Relaxed structures from a DFT study of the aqueous cleavage of the Hf-O bond of Hf(OH)3-OTi(OH)3 (a cluster model of doped or mixed HfO2) by OH⁻; 3 further explicit waters, hydrolysis

They can include metastable forms and fragments. Learned potentials proposed many of the starting structures.

The reactants' complex (13 H, 1 Hf, 11 O and 1 Ti atoms, charge -1, singlet), relaxed in B3LYP-D4 in a continuum of water:
26
pbc="F F F"
O 2.835 0.374 -2.663
Ti 1.835 0.813 -1.16
O 2.918 0.808 0.312
O 0.99 2.481 -1.381
O 0.594 -0.352 -0.829
Hf -0.128 -1.472 0.836
O 1.674 -0.981 1.807
O -0.821 0.606 1.638
O -1.967 -1.463 -0.173
O -0.96 -2.195 2.568
O -2.795 0.514 -1.731
O -1.476 2.38 -0.208
O 0.468 -3.288 0.152
H 2.57 -0.325 -3.28
H 2.552 0.166 0.998
H 1.503 3.301 -1.45
H 1.738 -0.967 2.771
H -0.178 1.029 2.228
H -2.736 -1.852 0.267
H -1.424 -1.639 3.209
H -1.074 1.304 0.956
H -2.379 0.393 -2.597
H -2.484 -0.266 -1.179
H -0.603 2.516 -0.653
H 1.325 -3.671 0.383
H -1.977 1.787 -0.822

The products' complex (13 H, 1 Hf, 11 O and 1 Ti atoms, charge -1, singlet), relaxed in B3LYP-D4 in a continuum of water:
26
pbc="F F F"
O 0.509 -1.853 -1.792
Ti -0.799 -2.701 -0.696
O -1.217 -4.216 -1.268
O -0.123 -2.905 1.038
O -2.281 -1.517 -0.649
Hf 0.244 1.924 -0.399
O 1.911 2.952 -0.906
O 0.525 1.942 1.692
O -0.249 0.988 -2.146
O -0.936 3.553 -0.621
O 0.865 -0.579 2.424
O -1.526 0.727 0.433
O 1.538 0.011 -0.185
H 0.987 -2.303 -2.503
H 1.287 -0.718 -0.815
H 0.176 -2.1 1.51
H 2.789 2.57 -1.039
H 1.208 2.542 2.025
H -0.135 0.026 -2.25
H -1.898 3.57 -0.538
H -1.883 -0.113 0.007
H 0.725 0.408 2.303
H 1.541 -0.676 3.11
H -3.201 -1.744 -0.844
H 1.481 -0.375 0.719
H -1.537 0.586 1.391
